Relaxed structures: In0.875Al0.125As/ZnTe on ZnTe(110)

Each layer is strained to the substrate's lattice, and an alloy is one quasirandom cell.

A superlattice of the two layers (Al4As32In28Te32Zn32), relaxed in r2SCAN:
128
Lattice="8.6083 0 0 0 12.174 0 0 0 34.1707" pbc="T T T"
As 2.156 4.47 1.027
As 6.455 4.478 1.002
As 2.154 10.587 0.964
As 6.456 10.589 1.01
In 4.304 5.969 1.145
In 0.005 12.072 1.136
In 0.002 5.974 1.185
In 4.301 12.069 1.189
As 8.607 1.483 3.218
In 2.176 2.985 3.212
In 6.436 2.978 3.166
As 0.002 7.636 3.218
As 4.305 7.598 3.19
In 2.172 9.143 3.156
In 6.438 9.142 3.211
As 4.312 1.399 3.353
As 6.457 4.541 5.286
As 2.153 4.583 5.32
In 4.325 6.088 5.34
In 8.588 6.093 5.347
As 2.254 10.711 5.29
In 8.587 12.098 5.343
As 6.35 10.625 5.427
Al 4.319 12.107 5.361
As 4.302 1.407 7.349
As 0 1.496 7.44
In 2.172 2.985 7.406
In 6.435 2.977 7.395
As 4.407 7.679 7.443
As 8.502 7.709 7.433
In 2.166 9.117 7.394
Al 6.436 9.127 7.421
As 2.158 4.543 9.532
As 6.446 4.512 9.536
In 4.319 6.069 9.539
In 8.588 6.079 9.538
As 6.453 10.541 9.455
As 2.149 10.625 9.541
In 4.321 12.108 9.549
In 8.585 12.107 9.549
As 8.6 1.464 11.691
In 2.171 2.979 11.673
In 6.437 2.97 11.672
As 0 7.604 11.694
As 4.302 7.574 11.69
In 2.168 9.115 11.682
In 6.439 9.111 11.678
As 4.313 1.382 11.775
As 6.456 4.542 13.777
As 2.151 4.574 13.784
In 8.588 6.089 13.845
As 2.251 10.724 13.775
Al 4.319 12.115 13.811
In 8.587 12.112 13.844
In 4.322 6.083 13.856
As 6.351 10.634 13.86
As 4.302 1.355 15.839
In 2.168 2.902 15.795
In 6.438 2.894 15.803
In 2.17 9.055 15.804
Al 6.432 9.082 15.796
As 8.497 7.693 15.938
As 0 1.444 15.991
As 4.412 7.654 15.97
Zn 4.318 0.067 17.896
Zn 4.329 6.226 17.931
Zn 8.578 6.242 17.894
Zn 8.59 0.06 17.966
Te 2.151 4.685 18.031
Te 6.452 10.639 17.992
Te 6.453 4.636 18.067
Te 2.152 10.72 18.111
Te 4.306 1.548 20.111
Zn 2.152 3.084 20.148
Te 8.606 1.552 20.157
Zn 6.455 3.071 20.194
Te 0.001 7.626 20.164
Te 4.303 7.63 20.179
Zn 2.151 9.139 20.216
Zn 6.457 9.135 20.182
Zn 0.004 0.033 22.31
Zn 4.304 0.037 22.283
Te 2.154 4.582 22.319
Te 6.456 4.591 22.337
Zn 0.004 6.107 22.312
Zn 4.302 6.109 22.323
Te 2.154 10.686 22.339
Te 6.458 10.689 22.307
Te 0 1.546 24.468
Te 4.306 1.542 24.456
Zn 2.154 3.061 24.472
Zn 6.456 3.062 24.48
Te 0.001 7.635 24.463
Te 4.306 7.637 24.469
Zn 2.153 9.155 24.482
Zn 6.457 9.161 24.463
Zn 0.002 0.025 26.617
Zn 4.308 0.027 26.616
Te 2.156 4.591 26.623
Te 6.458 4.59 26.628
Zn 0.002 6.113 26.617
Zn 4.308 6.113 26.618
Te 2.155 10.682 26.628
Te 6.459 10.68 26.622
Te 0.002 1.555 28.761
Te 4.305 1.55 28.772
Zn 2.155 3.077 28.787
Zn 6.457 3.072 28.784
Te 0.002 7.646 28.764
Te 4.306 7.646 28.76
Zn 2.154 9.168 28.784
Zn 6.457 9.171 28.787
Zn 0.001 0.024 30.899
Zn 4.306 0.027 30.925
Te 2.155 4.596 30.942
Te 6.458 4.595 30.932
Zn 0.002 6.113 30.903
Zn 4.308 6.112 30.895
Te 2.153 10.681 30.938
Te 6.458 10.68 30.95
Te 0.001 1.598 33.019
Te 4.309 7.67 33.026
Te 8.606 7.661 33.044
Te 4.305 1.595 33.059
Zn 2.152 9.209 33.145
Zn 2.151 3.15 33.17
Zn 6.459 3.148 33.153
Zn 6.459 9.227 33.178
